Relaxed surfaces of Ca3As2O6 (P21/c)

Miller indices refer to the conventional cell with roughly a = 9.5 Å, b = 11.0 Å, c = 6.6 Å, beta = 99.1°. A slab's termination, or an adsorbate's site, needn't be the most stable one. Unless it was free, the lattice is the bulk crystal's, which may come from another functional.

A (010) slab (8 As, 12 Ca and 24 O atoms), relaxed in r2SCAN with the first 16 atoms held:
44
Lattice="6.5707 0 0 -1.4876 9.3523 0 0 0 26.0867" pbc="T T F"
Ca 4.521 6.243 11.03
Ca 0.776 0.32 11.421
O 3.198 0.475 11.398
Ca 3.165 3.116 11.774
As -0.006 3.571 11.895
As 2.356 8.267 11.89
O 4.006 8.575 12.411
O 1.203 4.197 13.032
O 3.88 5.155 13.055
O 1.077 0.777 13.675
As 2.727 1.085 14.197
As 5.089 5.781 14.192
Ca 1.918 6.236 14.313
O 1.885 8.877 14.689
Ca 4.307 9.033 14.665
Ca 0.562 3.109 15.056
O 0.713 8.915 8.114
O 1.716 4.006 8.181
As -0.891 8.415 8.474
As 3.426 4.127 8.561
Ca 0.011 2.782 8.924
Ca 3.977 0.337 9.15
O 6.38 0.544 9.153
O 4.115 2.599 9.161
Ca 1.241 6.114 9.527
O -0.512 7.632 10.068
O 3.099 4.793 10.193
O 2.759 7.644 10.27
O -0.249 4.768 10.633
O 1.059 2.516 10.971
O 4.024 6.836 15.116
O 5.332 4.584 15.454
O 2.324 1.709 15.817
O 1.984 4.56 15.894
O 5.595 1.721 16.019
Ca 3.842 3.238 16.56
O 0.968 6.753 16.925
O -1.297 8.808 16.934
Ca 1.107 9.016 16.936
Ca 5.072 6.57 17.163
As 1.657 5.225 17.526
As 5.974 0.937 17.613
O 3.367 5.346 17.905
O 4.37 0.437 17.972

A (010) slab (8 As, 12 Ca and 24 O atoms), relaxed in r2SCAN with the first 17 atoms held:
44
Lattice="6.5707 0 0 -1.4876 9.3523 0 0 0 25.4433" pbc="T T F"
O -1.4 8.877 10.754
Ca 1.022 9.033 10.778
Ca 5.203 6.236 11.13
As 6.013 1.085 11.246
As 1.803 5.781 11.252
O 4.363 0.777 11.768
O 4.488 4.197 12.411
O 0.595 5.155 12.389
O 0.72 8.575 13.032
As 3.28 3.571 13.548
As -0.93 8.267 13.554
Ca -0.12 3.116 13.67
Ca 4.062 0.32 14.022
O 6.484 0.475 14.046
Ca 1.236 6.243 14.413
O 4.343 2.568 14.539
O 3.061 4.811 14.788
O 0.996 0.6 7.488
As 2.657 0.938 7.814
As 4.873 5.4 7.979
Ca 1.875 6.504 8.344
O 1.915 8.763 8.421
Ca 4.36 8.997 8.528
Ca 0.554 3.084 8.935
O 4.097 6.791 8.892
O 2.328 1.663 9.452
O 5.366 4.511 9.503
O 5.56 1.66 9.621
O 1.987 4.561 9.989
Ca 3.833 3.099 10.334
O 0.748 6.838 10.317
O -0.528 7.638 15.172
O -0.232 4.851 15.286
O 2.701 7.679 15.36
O 0.661 2.474 15.954
Ca 4.463 6.24 16.002
Ca 0.718 0.263 16.31
O 3.142 0.627 16.371
Ca 3.224 2.949 16.612
As 0.13 3.926 16.695
As 2.368 8.432 16.986
O 4.049 8.7 17.307
O 5.175 3.944 17.421
O 1.493 4.431 17.508
